Relaxed structures from a DFT study of the (110) twin boundary in C54 TiSi2

They can include metastable forms and reference structures, such as a clean host or a free molecule. Learned potentials proposed many of the starting structures, and made any amorphous part.

One form of the boundary (48 Si and 24 Ti atoms), relaxed in r2SCAN:
72
Lattice="8.5215 0 0 0 4.7576 0 0 0 25.1521" pbc="T T T"
Si 1.055 2.36 0.297
Si 7.46 4.723 0.298
Ti 3.194 3.577 0.939
Ti 5.327 1.181 0.995
Si 1.062 0.034 1.636
Si 7.466 2.398 1.638
Si 5.346 3.531 2.34
Si 3.193 1.184 2.363
Ti 1.041 2.378 3.059
Ti 7.462 4.756 3.065
Si 3.197 3.623 3.589
Si 5.332 1.259 3.728
Si 1.085 4.742 4.441
Si 7.445 2.352 4.508
Ti 5.324 3.615 5.022
Ti 3.239 1.236 5.125
Si 7.458 0.087 5.819
Si 1.012 2.299 5.879
Si 2.982 3.648 6.058
Si 5.417 0.19 7.255
Si 4.735 2.408 7.255
Ti 7.366 2.462 7.255
Ti 1.061 4.744 7.255
Si 2.982 3.648 8.453
Si 1.012 2.299 8.632
Si 7.458 0.087 8.691
Ti 3.239 1.236 9.385
Ti 5.324 3.615 9.489
Si 7.445 2.352 10.003
Si 1.085 4.742 10.07
Si 5.332 1.259 10.782
Si 3.197 3.623 10.921
Ti 7.462 4.756 11.445
Ti 1.041 2.378 11.452
Si 3.193 1.184 12.148
Si 5.346 3.531 12.17
Si 1.062 0.034 12.874
Si 7.466 2.398 12.873
Ti 5.327 1.181 13.515
Ti 3.194 3.577 13.571
Si 1.055 2.36 14.214
Si 7.46 4.723 14.212
Si 3.176 1.227 14.916
Si 5.329 3.574 14.939
Ti 1.06 0.001 15.641
Ti 7.48 2.38 15.635
Si 5.324 1.134 16.165
Si 3.19 3.499 16.304
Si 7.437 0.016 17.017
Si 1.077 2.406 17.084
Ti 3.197 1.143 17.598
Ti 5.283 3.521 17.701
Si 1.063 4.671 18.395
Si 7.51 2.459 18.455
Si 5.54 1.11 18.634
Ti 7.461 0.014 19.831
Ti 1.156 2.295 19.831
Si 3.786 2.35 19.831
Si 3.105 4.568 19.831
Si 5.54 1.11 21.029
Si 7.51 2.459 21.208
Si 1.063 4.671 21.267
Ti 5.283 3.521 21.961
Ti 3.197 1.143 22.065
Si 7.437 0.016 22.646
Si 1.077 2.406 22.579
Si 3.19 3.499 23.358
Si 5.324 1.134 23.497
Ti 1.06 0.001 24.021
Ti 7.48 2.38 24.028
Si 3.176 1.227 24.746
Si 5.329 3.574 24.724

One form of the boundary (96 Si and 48 Ti atoms), relaxed in r2SCAN:
144
Lattice="8.5215 0 0 0 9.5151 0 0 0 25.3557" pbc="T T T"
Si 3.206 0.017 0.275
Si 5.316 2.4 0.254
Si 3.209 4.785 0.268
Si 5.319 7.175 0.287
Si 1.085 1.157 0.966
Si 7.443 3.543 0.966
Si 1.084 5.926 0.984
Si 7.449 8.324 1.009
Ti 3.21 2.368 1.687
Ti 5.32 4.75 1.694
Ti 3.201 7.134 1.719
Ti 5.297 9.512 1.707
Si 7.463 1.224 2.243
Si 1.068 3.638 2.233
Si 7.452 6.032 2.257
Si 1.067 8.388 2.388
Si 5.329 2.354 3.071
Si 3.205 4.734 3.099
Si 5.344 7.105 3.127
Si 3.178 9.462 3.168
Ti 1.07 1.27 3.672
Ti 7.461 3.63 3.671
Ti 1.072 5.969 3.674
Ti 7.49 8.369 3.795
Si 3.247 2.335 4.488
Si 5.275 4.697 4.519
Si 3.189 7.216 4.524
Si 5.292 9.444 4.548
Si 7.269 1.298 4.742
Si 1.222 3.624 4.773
Si 7.317 5.975 4.775
Ti 3.127 0.034 5.94
Si 0.505 0.059 5.94
Ti 5.332 2.401 5.94
Ti 3.15 4.829 5.94
Ti 5.346 7.126 5.94
Si 1.055 7.275 5.94
Si 7.269 1.298 7.139
Si 1.222 3.624 7.108
Si 7.317 5.975 7.105
Si 5.292 9.444 7.332
Si 3.247 2.335 7.393
Si 5.275 4.697 7.361
Si 3.189 7.216 7.356
Ti 7.49 8.369 8.085
Ti 1.07 1.27 8.209
Ti 7.461 3.63 8.209
Ti 1.072 5.969 8.207
Si 3.178 9.462 8.712
Si 5.329 2.354 8.81
Si 3.205 4.734 8.781
Si 5.344 7.105 8.754
Si 1.067 8.388 9.493
Si 7.463 1.224 9.637
Si 1.068 3.638 9.648
Si 7.452 6.032 9.623
Ti 3.21 2.368 10.194
Ti 5.32 4.75 10.187
Ti 3.201 7.134 10.162
Ti 5.297 9.512 10.173
Si 1.085 1.157 10.914
Si 7.443 3.543 10.915
Si 1.084 5.926 10.897
Si 7.449 8.324 10.871
Si 3.206 0.017 11.605
Si 5.316 2.4 11.626
Si 3.209 4.785 11.613
Si 5.319 7.175 11.593
Ti 1.063 8.321 12.246
Ti 7.458 1.194 12.313
Ti 1.068 3.563 12.287
Ti 7.454 5.952 12.272
Si 5.312 4.73 12.946
Si 3.205 7.115 12.932
Si 3.202 2.34 12.965
Si 5.316 9.499 12.953
Si 1.078 5.972 13.643
Si 7.437 8.358 13.644
Si 1.073 1.191 13.687
Si 7.438 3.589 13.662
Ti 3.224 0.004 14.385
Ti 5.32 2.381 14.397
Ti 3.201 4.765 14.372
Ti 5.312 7.147 14.364
Si 1.07 3.483 14.935
Si 7.453 5.877 14.911
Si 1.058 8.292 14.921
Si 7.454 1.127 15.066
Si 3.192 7.161 15.749
Si 5.344 0.054 15.846
Si 3.177 2.41 15.804
Si 5.316 4.781 15.777
Ti 1.06 5.885 16.349
Ti 7.451 8.245 16.349
Ti 7.45 3.546 16.352
Ti 1.031 1.146 16.473
Si 3.229 0.071 17.226
Si 5.333 2.299 17.202
Si 3.246 4.818 17.197
Si 5.275 7.18 17.165
Si 1.252 8.217 17.42
Si 1.205 3.541 17.453
Si 7.3 5.891 17.451
Si 7.466 2.24 18.618
Ti 3.175 2.389 18.618
Ti 5.371 4.686 18.618
Ti 3.19 7.114 18.618
Ti 5.395 9.481 18.618
Si 8.016 9.456 18.618
Si 1.205 3.541 19.783
Si 7.3 5.891 19.785
Si 1.252 8.217 19.817
Si 3.229 0.071 20.01
Si 5.333 2.299 20.034
Si 3.246 4.818 20.039
Si 5.275 7.18 20.071
Ti 1.031 1.146 20.763
Ti 7.45 3.546 20.884
Ti 1.06 5.885 20.887
Ti 7.451 8.245 20.887
Si 5.344 0.054 21.39
Si 3.177 2.41 21.432
Si 5.316 4.781 21.459
Si 3.192 7.161 21.488
Si 7.454 1.127 22.171
Si 1.07 3.483 22.301
Si 7.453 5.877 22.326
Si 1.058 8.292 22.315
Ti 5.32 2.381 22.84
Ti 3.224 0.004 22.851
Ti 3.201 4.765 22.864
Ti 5.312 7.147 22.872
Si 1.073 1.191 23.549
Si 7.438 3.589 23.575
Si 1.078 5.972 23.593
Si 7.437 8.358 23.592
Si 3.202 2.34 24.271
Si 5.312 4.73 24.29
Si 3.205 7.115 24.304
Si 5.316 9.499 24.283
Ti 7.458 1.194 24.923
Ti 1.068 3.563 24.949
Ti 7.454 5.952 24.965
Ti 1.063 8.321 24.991

One form of the boundary (96 Si and 48 Ti atoms), relaxed in r2SCAN:
144
Lattice="8.5215 0 0 0 9.5151 0 0 0 25.2562" pbc="T T T"
Ti 7.451 5.951 0.293
Ti 1.063 8.329 0.304
Ti 7.459 1.186 0.359
Ti 1.071 3.564 0.37
Si 3.197 0.037 1.001
Si 5.335 2.411 1.018
Si 3.204 4.783 0.998
Si 5.303 7.156 0.982
Si 1.072 1.179 1.748
Si 7.449 3.552 1.731
Si 1.074 5.919 1.693
Si 7.434 8.299 1.68
Ti 3.215 2.383 2.434
Ti 5.299 4.752 2.427
Ti 3.196 7.136 2.408
Ti 5.318 9.51 2.431
Si 7.453 6.003 2.949
Si 1.056 8.404 2.96
Si 7.464 1.243 3.099
Si 1.059 3.602 3.118
Si 5.407 2.317 3.849
Si 3.16 4.734 3.846
Si 5.302 7.121 3.8
Si 3.165 9.476 3.833
Ti 1.043 6.009 4.402
Ti 7.438 8.351 4.355
Ti 1.016 1.217 4.517
Ti 7.453 3.653 4.465
Si 3.297 2.423 5.052
Si 5.281 0.082 5.203
Si 5.254 4.688 5.225
Si 3.238 7.092 5.208
Si 7.241 6.049 5.445
Si 1.183 8.357 5.476
Ti 3.124 0.067 6.645
Si 7.884 2.321 6.645
Ti 5.342 2.368 6.645
Si 1.638 2.586 6.645
Si 0.483 4.771 6.645
Ti 3.113 4.762 6.645
Ti 5.355 7.224 6.645
Si 7.371 9.503 6.645
Si 7.241 6.049 7.846
Si 1.183 8.357 7.815
Si 5.281 0.082 8.088
Si 5.254 4.688 8.066
Si 3.238 7.092 8.083
Si 3.297 2.423 8.239
Ti 1.016 1.217 8.774
Ti 7.453 3.653 8.826
Ti 1.043 6.009 8.889
Ti 7.438 8.351 8.936
Si 5.407 2.317 9.441
Si 3.16 4.734 9.445
Si 5.302 7.121 9.491
Si 3.165 9.476 9.458
Si 7.464 1.243 10.192
Si 1.059 3.602 10.173
Si 7.453 6.003 10.342
Si 1.056 8.404 10.331
Ti 3.215 2.383 10.857
Ti 5.299 4.752 10.864
Ti 3.196 7.136 10.883
Ti 5.318 9.51 10.86
Si 1.072 1.179 11.543
Si 7.449 3.552 11.56
Si 1.074 5.919 11.598
Si 7.434 8.299 11.611
Si 3.197 0.037 12.29
Si 5.335 2.411 12.273
Si 3.204 4.783 12.293
Si 5.303 7.156 12.309
Ti 7.459 1.186 12.932
Ti 1.071 3.564 12.921
Ti 7.451 5.951 12.998
Ti 1.063 8.329 12.987
Si 3.218 2.359 13.61
Si 5.317 4.732 13.626
Si 3.186 7.105 13.646
Si 5.325 9.478 13.629
Si 1.088 1.216 14.308
Si 7.448 3.596 14.321
Si 1.073 5.963 14.359
Si 7.449 8.336 14.376
Ti 5.325 2.38 15.036
Ti 3.203 0.005 15.059
Ti 3.223 4.763 15.055
Ti 5.306 7.132 15.062
Si 7.465 1.111 15.588
Si 1.069 3.512 15.577
Si 7.463 5.913 15.746
Si 1.057 8.272 15.727
Si 3.219 2.394 16.428
Si 5.356 0.039 16.461
Si 5.362 4.781 16.474
Si 3.115 7.199 16.478
Ti 1.083 1.164 16.983
Ti 7.479 3.506 17.03
Ti 1.068 5.862 17.093
Ti 7.506 8.298 17.145
Si 5.225 7.092 17.68
Si 5.283 2.423 17.836
Si 3.241 9.433 17.831
Si 3.267 4.827 17.853
Si 7.339 1.158 18.105
Si 1.281 3.466 18.073
Si 1.151 0.012 19.274
Ti 3.166 2.292 19.274
Si 8.039 4.744 19.274
Ti 5.409 4.753 19.274
Si 6.884 6.929 19.274
Ti 3.179 7.147 19.274
Si 0.637 7.194 19.274
Ti 5.398 9.448 19.274
Si 7.339 1.158 20.443
Si 1.281 3.466 20.474
Si 5.283 2.423 20.711
Si 3.267 4.827 20.694
Si 3.241 9.433 20.716
Si 5.225 7.092 20.867
Ti 7.506 8.298 21.402
Ti 7.479 3.506 21.517
Ti 1.068 5.862 21.454
Ti 1.083 1.164 21.564
Si 5.356 0.039 22.086
Si 3.219 2.394 22.12
Si 5.362 4.781 22.073
Si 3.115 7.199 22.07
Si 7.463 5.913 22.801
Si 1.057 8.272 22.82
Si 7.465 1.111 22.959
Si 1.069 3.512 22.97
Ti 3.203 0.005 23.488
Ti 5.325 2.38 23.511
Ti 3.223 4.763 23.492
Ti 5.306 7.132 23.486
Si 1.088 1.216 24.239
Si 7.448 3.596 24.226
Si 1.073 5.963 24.188
Si 7.449 8.336 24.171
Si 3.218 2.359 24.938
Si 5.317 4.732 24.921
Si 3.186 7.105 24.901
Si 5.325 9.478 24.918

One form of the boundary (48 Si and 24 Ti atoms), relaxed in r2SCAN:
72
Lattice="8.5215 0 0 0 4.7576 0 0 0 25.5496" pbc="T T T"
Si 3.209 0.024 0.32
Si 5.312 2.402 0.32
Si 1.082 1.169 1.027
Si 7.44 3.548 1.027
Ti 3.207 2.371 1.751
Ti 5.315 4.749 1.751
Si 7.456 1.255 2.313
Si 1.065 3.634 2.313
Si 5.326 2.344 3.16
Si 3.195 4.723 3.16
Ti 1.072 1.242 3.749
Ti 7.449 3.62 3.749
Si 3.232 2.324 4.596
Si 5.29 4.703 4.596
Si 7.313 1.242 4.872
Si 1.208 3.621 4.872
Ti 3.185 0.029 6.035
Ti 5.337 2.407 6.035
Si 7.313 1.242 7.198
Si 1.208 3.621 7.198
Si 3.232 2.324 7.474
Si 5.29 4.703 7.474
Ti 1.072 1.242 8.321
Ti 7.449 3.62 8.321
Si 5.326 2.344 8.91
Si 3.195 4.723 8.91
Si 7.456 1.255 9.757
Si 1.065 3.634 9.757
Ti 3.207 2.371 10.319
Ti 5.315 4.749 10.319
Si 1.082 1.169 11.044
Si 7.44 3.548 11.044
Si 3.209 0.024 11.75
Si 5.312 2.402 11.75
Ti 7.458 1.189 12.423
Ti 1.064 3.568 12.423
Si 3.209 2.355 13.095
Si 5.312 4.734 13.095
Si 1.082 1.21 13.801
Si 7.44 3.589 13.801
Ti 3.207 0.008 14.526
Ti 5.315 2.387 14.526
Si 7.456 1.124 15.088
Si 1.065 3.502 15.088
Si 5.326 0.035 15.935
Si 3.195 2.413 15.935
Ti 1.072 1.137 16.524
Ti 7.449 3.516 16.524
Si 3.232 0.055 17.371
Si 5.29 2.434 17.371
Si 7.313 1.136 17.647
Si 1.208 3.515 17.647
Ti 3.185 2.35 18.81
Ti 5.337 4.729 18.81
Si 7.313 1.136 19.973
Si 1.208 3.515 19.973
Si 3.232 0.055 20.249
Si 5.29 2.434 20.249
Ti 1.072 1.137 21.096
Ti 7.449 3.516 21.096
Si 5.326 0.035 21.685
Si 3.195 2.413 21.685
Si 7.456 1.124 22.532
Si 1.065 3.502 22.532
Ti 3.207 0.008 23.094
Ti 5.315 2.387 23.094
Si 1.082 1.21 23.819
Si 7.44 3.589 23.819
Si 3.209 2.355 24.525
Si 5.312 4.734 24.525
Ti 7.458 1.189 25.197
Ti 1.064 3.568 25.197

The cleaved cell (96 Si and 48 Ti atoms, net moment 1.1 μB), relaxed in r2SCAN:
144
Lattice="8.5215 0 0 0 9.5151 0 0 0 38.3557" pbc="T T F"
Si 5.708 0.095 6.828
Si 7.495 7.883 6.925
Si 2.566 7.104 7.065
Ti 3.289 0.01 7.73
Ti 3.138 4.73 7.727
Ti 5.18 7.244 7.73
Ti 5.314 2.437 7.757
Si 0.889 8.63 8.06
Si 7.341 1.221 8.456
Si 1.126 3.542 8.538
Si 7.278 5.987 8.457
Si 3.17 2.364 8.973
Si 5.281 4.78 8.967
Si 5.276 0.047 9.234
Si 3.252 7.211 9.297
Ti 1.028 5.94 9.586
Ti 1.036 1.173 9.706
Ti 7.427 3.565 9.716
Ti 7.441 8.344 9.708
Si 5.301 2.34 10.429
Si 3.155 4.683 10.395
Si 5.357 7.076 10.451
Si 3.136 9.475 10.462
Si 1.038 3.586 11.14
Si 7.469 5.957 11.129
Si 1.026 8.321 11.101
Si 7.442 1.207 11.163
Ti 3.174 2.38 11.83
Ti 5.308 4.747 11.79
Ti 3.172 7.144 11.834
Ti 5.295 0.01 11.854
Si 1.047 1.14 12.479
Si 7.43 3.513 12.468
Si 1.059 5.889 12.45
Si 7.432 8.279 12.455
Si 3.171 0.03 13.241
Si 5.303 2.409 13.239
Si 3.189 4.787 13.217
Si 5.312 7.17 13.226
Ti 7.445 5.923 13.842
Ti 1.043 8.293 13.846
Ti 7.439 1.171 13.887
Ti 1.052 3.541 13.853
Si 5.3 4.728 14.55
Si 3.184 2.337 14.576
Si 3.187 7.102 14.554
Si 5.3 9.488 14.569
Si 7.426 3.57 15.239
Si 1.061 5.947 15.223
Si 7.423 8.335 15.238
Si 1.049 1.175 15.271
Ti 5.306 2.369 16
Ti 3.185 4.753 15.971
Ti 5.297 7.132 15.971
Ti 3.205 9.512 15.997
Si 1.053 3.465 16.518
Si 7.442 5.856 16.493
Si 1.042 8.268 16.509
Si 7.437 1.107 16.655
Si 3.16 2.404 17.404
Si 5.302 4.767 17.377
Si 3.174 7.148 17.352
Si 5.331 0.042 17.451
Ti 7.437 3.526 17.94
Ti 1.043 5.867 17.943
Ti 7.437 8.226 17.942
Ti 1.016 1.128 18.058
Si 3.212 0.057 18.822
Si 5.317 2.284 18.799
Si 3.23 4.803 18.793
Si 5.259 7.167 18.764
Si 1.188 3.521 19.043
Si 7.282 5.87 19.036
Si 1.237 8.203 19.014
Si 7.449 2.225 20.211
Ti 3.158 2.372 20.215
Ti 5.354 4.671 20.214
Ti 3.175 7.1 20.217
Si 8 9.44 20.214
Ti 5.379 9.467 20.215
Si 1.182 3.517 21.374
Si 7.288 5.876 21.371
Si 1.233 8.205 21.41
Si 3.212 0.055 21.609
Si 5.317 2.282 21.628
Si 3.225 4.797 21.629
Si 5.264 7.163 21.663
Ti 1.016 1.127 22.373
Ti 7.431 3.529 22.479
Ti 1.043 5.869 22.477
Ti 7.436 8.231 22.487
Si 5.325 0.04 22.984
Si 3.162 2.395 23.023
Si 5.296 4.766 23.047
Si 3.179 7.146 23.074
Si 7.427 1.113 23.758
Si 1.049 3.459 23.897
Si 7.43 5.86 23.91
Si 1.048 8.27 23.911
Ti 5.296 2.368 24.44
Ti 3.18 4.748 24.455
Ti 5.296 7.134 24.47
Ti 3.207 9.505 24.45
Si 1.05 1.169 25.143
Si 7.415 3.576 25.156
Si 1.056 5.952 25.175
Si 7.427 8.342 25.185
Si 3.173 2.315 25.87
Si 5.294 4.721 25.877
Si 3.19 7.091 25.884
Si 5.306 9.489 25.876
Ti 7.431 1.19 26.526
Ti 1.029 3.541 26.536
Ti 7.423 5.936 26.547
Ti 1.056 8.291 26.605
Si 5.279 2.394 27.238
Si 3.201 4.738 27.182
Si 3.205 9.507 27.246
Si 5.294 7.166 27.262
Si 1.09 1.131 27.914
Si 7.368 3.529 27.92
Si 1.078 5.867 27.92
Si 7.4 8.279 27.95
Ti 3.163 7.078 28.61
Ti 5.29 0.02 28.718
Ti 3.185 2.359 28.661
Ti 5.271 4.765 28.719
Si 7.514 1.208 29.099
Si 0.986 3.555 29.125
Si 7.505 6.039 29.083
Si 1.097 8.333 29.499
Si 2.992 4.76 29.903
Si 3.161 0.021 30.106
Si 5.217 2.533 30.185
Si 5.025 7.416 30.281
Ti 0.945 1.253 30.642
Ti 7.368 8.335 30.569
Ti 7.516 3.571 30.659
Ti 0.896 5.956 30.704
Si 6.69 5.909 31.255
Si 2.852 7.417 31.286
Si 6.869 1.164 31.364
Si 3.261 2.062 31.47
Si 1.4 3.61 31.528

The cleaved cell (96 Si and 48 Ti atoms), relaxed in r2SCAN:
144
Lattice="8.5215 0 0 0 9.5151 0 0 0 38.3557" pbc="T T F"
Si 7.367 1.265 6.686
Si 3.497 1.935 6.988
Si 6.879 5.954 6.981
Si 4.948 4.13 7.105
Si 5.208 0.191 7.18
Ti 1.103 1.275 7.787
Ti 7.395 3.58 7.798
Ti 0.895 5.995 7.785
Ti 7.35 8.392 7.759
Si 3.154 5.017 8.389
Si 5.231 7.216 8.451
Si 5.401 2.265 8.579
Si 3.125 9.49 8.634
Si 1.101 3.658 8.966
Si 1.038 8.334 8.984
Si 7.504 1.212 9.197
Si 7.442 6.019 9.309
Ti 3.182 2.425 9.824
Ti 5.275 4.751 9.802
Ti 3.174 7.164 9.861
Ti 5.321 9.51 9.87
Si 1.09 1.157 10.498
Si 7.439 3.532 10.466
Si 1.067 5.873 10.469
Si 7.449 8.296 10.475
Si 3.177 4.801 11.222
Si 3.192 0.045 11.273
Si 5.321 2.436 11.272
Si 5.313 7.18 11.25
Ti 1.059 3.548 11.845
Ti 1.059 8.311 11.849
Ti 7.461 1.181 11.913
Ti 7.452 5.937 11.888
Si 3.196 2.354 12.59
Si 5.294 4.737 12.56
Si 3.198 7.123 12.583
Si 5.318 9.505 12.604
Si 1.074 5.957 13.246
Si 1.063 1.188 13.294
Si 7.439 3.58 13.258
Si 7.441 8.345 13.262
Ti 3.215 0.024 14.029
Ti 5.316 2.383 14.019
Ti 3.196 4.776 14.003
Ti 5.31 7.144 13.998
Si 1.067 3.481 14.538
Si 7.45 5.862 14.523
Si 1.061 8.28 14.535
Si 7.45 1.115 14.675
Si 3.176 2.423 15.434
Si 5.317 4.781 15.401
Si 3.189 7.166 15.378
Si 5.344 0.055 15.477
Ti 7.448 3.535 15.957
Ti 1.06 5.879 15.961
Ti 7.45 8.237 15.962
Ti 1.033 1.14 16.074
Si 3.226 0.073 16.849
Si 5.332 2.299 16.827
Si 3.245 4.817 16.817
Si 5.279 7.174 16.788
Si 1.25 8.215 17.036
Si 1.2 3.533 17.066
Si 7.304 5.879 17.07
Si 7.472 2.24 18.234
Ti 3.175 2.388 18.237
Ti 5.372 4.686 18.234
Ti 3.19 7.117 18.239
Ti 5.398 9.478 18.235
Si 8.015 9.452 18.232
Si 1.204 3.535 19.402
Si 7.299 5.887 19.407
Si 1.25 8.219 19.433
Si 3.229 0.07 19.63
Si 5.334 2.296 19.65
Si 3.248 4.815 19.656
Si 5.278 7.18 19.686
Ti 1.033 1.144 20.39
Ti 7.453 3.541 20.505
Ti 1.061 5.881 20.5
Ti 7.454 8.243 20.508
Si 5.349 0.057 21.004
Si 3.181 2.415 21.043
Si 5.322 4.781 21.075
Si 3.194 7.163 21.096
Si 7.456 1.123 21.79
Si 1.07 3.479 21.927
Si 1.061 8.283 21.936
Si 7.459 5.87 21.951
Ti 3.225 0.009 22.459
Ti 5.324 2.38 22.453
Ti 3.201 4.767 22.472
Ti 5.318 7.148 22.482
Si 1.069 1.189 23.177
Si 7.443 3.583 23.205
Si 1.079 5.958 23.222
Si 7.441 8.356 23.213
Si 3.204 2.345 23.879
Si 5.314 4.738 23.897
Si 3.207 7.12 23.894
Si 5.322 9.501 23.89
Ti 7.458 1.187 24.56
Ti 1.067 3.552 24.59
Ti 7.458 5.945 24.593
Ti 1.064 8.309 24.604
Si 3.201 0.04 25.23
Si 5.33 2.415 25.224
Si 3.202 4.8 25.227
Si 5.33 7.186 25.231
Si 1.059 1.152 25.976
Si 7.448 3.536 25.97
Si 1.071 5.913 25.988
Si 7.452 8.301 25.996
Ti 3.201 2.391 26.607
Ti 5.328 4.764 26.646
Ti 3.201 7.152 26.622
Ti 5.325 0.017 26.658
Si 7.448 1.221 27.334
Si 1.047 3.603 27.285
Si 7.466 5.991 27.308
Si 1.06 8.366 27.324
Si 5.338 2.337 28.042
Si 3.183 4.727 28.03
Si 5.367 7.1 28.027
Si 3.196 9.482 28.041
Ti 1.041 1.192 28.705
Ti 7.436 3.634 28.707
Ti 1.028 5.91 28.792
Ti 7.47 8.353 28.772
Si 3.185 2.425 29.242
Si 3.218 7.204 29.231
Si 5.282 4.78 29.53
Si 5.37 0.083 29.554
Si 1.105 3.508 29.996
Si 7.28 6.028 29.961
Si 1.085 8.282 30.131
Si 7.439 1.418 30.156
Ti 3.159 0.056 30.729
Ti 5.171 2.432 30.747
Ti 3.104 4.791 30.692
Ti 5.224 7.229 30.711
Si 0.827 0.858 31.392
Si 2.785 7.127 31.588
Si 2.751 2.448 31.669
